Relaxed surfaces of Yb4Bi3 (I-43d)

Miller indices refer to the conventional cell with roughly a = 9.6 Å. A slab's termination, or an adsorbate's site, needn't be the most stable one. Unless it was free, the lattice is the bulk crystal's, which may come from another functional.

A (310) slab with N added as an adsorbate (18 Bi, 1 N and 24 Yb atoms, net moment 6.3 μB), relaxed in r2SCAN with the first 27 atoms held:
43
Lattice="9.4989 0 0 4.7434 15.0206 0 0 0 23.938" pbc="T T F"
Bi 3.585 6.664 6.463
Yb 7.671 10.995 7.022
Bi 4.707 10.809 7.434
Yb 10.325 5.431 7.533
Bi 11.76 14.706 7.558
Bi 1.442 2.196 7.725
Yb 6.298 7.709 7.756
Yb 4.085 0.396 7.931
Yb 11.255 11.638 8.039
Yb 4.141 4.098 8.071
Bi 9.475 8.676 8.072
Yb 5.206 14.174 8.153
Bi 7.257 4.847 8.377
Yb 3.067 8.383 9.061
Bi 8.31 12.764 9.374
Yb 7.82 2.123 9.685
Bi 4.751 1.874 10.5
Bi 2.375 5.629 10.499
Yb 5.44 11.388 10.562
Yb 8.806 6.443 10.75
Yb 11.178 13.954 10.75
Bi 5.936 8.258 10.875
Yb 1.683 2.563 11
Yb 8.805 10.073 11.001
Yb 5.443 5.128 11.187
Bi 11.872 10.887 11.25
Bi 4.746 14.642 11.251
Bi 8.306 3.807 12.21
Yb 7.793 14.438 12.479
Yb 3.098 8.051 12.594
Bi 6.927 11.556 13.54
Yb 13.453 12.614 13.487
Yb 5.358 2.408 13.688
Yb 1.836 4.943 13.68
Bi 9.667 7.789 13.842
Yb 6.655 8.477 13.824
Yb 8.729 1.253 13.986
Yb 9.964 11.173 14.077
Bi 10.82 14.227 14.095
Bi 2.252 1.938 14.275
N 7.437 2.989 14.292
Bi 4.747 5.936 14.401
Yb 7.638 5.056 14.893

A (310) slab (18 Bi and 24 Yb atoms, net moment 5.5 μB), relaxed in r2SCAN with the first 27 atoms held:
42
Lattice="9.4989 0 0 4.7434 15.0206 0 0 0 23.938" pbc="T T F"
Bi 3.585 6.664 6.463
Yb 7.671 10.995 7.022
Bi 4.707 10.809 7.434
Yb 10.325 5.431 7.533
Bi 11.76 14.706 7.558
Bi 1.442 2.196 7.725
Yb 6.298 7.709 7.756
Yb 4.085 0.396 7.931
Yb 11.255 11.638 8.039
Yb 4.141 4.098 8.071
Bi 9.475 8.676 8.072
Yb 5.206 14.174 8.153
Bi 7.257 4.847 8.377
Yb 3.067 8.383 9.061
Bi 8.31 12.764 9.374
Yb 7.82 2.123 9.685
Bi 4.751 1.874 10.5
Bi 2.375 5.629 10.499
Yb 5.44 11.388 10.562
Yb 8.806 6.443 10.75
Yb 11.178 13.954 10.75
Bi 5.936 8.258 10.875
Yb 1.683 2.563 11
Yb 8.805 10.073 11.001
Yb 5.443 5.128 11.187
Bi 11.872 10.887 11.25
Bi 4.746 14.642 11.251
Bi 8.228 3.781 12.438
Yb 7.797 14.466 12.436
Yb 3.089 8.042 12.59
Bi 6.945 11.64 13.549
Yb 13.45 12.589 13.493
Yb 5.209 2.418 13.609
Yb 1.803 4.935 13.69
Yb 8.845 1.152 13.827
Bi 9.643 7.892 13.836
Yb 6.584 8.608 13.809
Yb 9.976 11.273 14.061
Bi 10.883 14.339 14.134
Bi 2.258 1.92 14.321
Bi 4.752 5.931 14.432
Yb 7.746 5.505 14.859
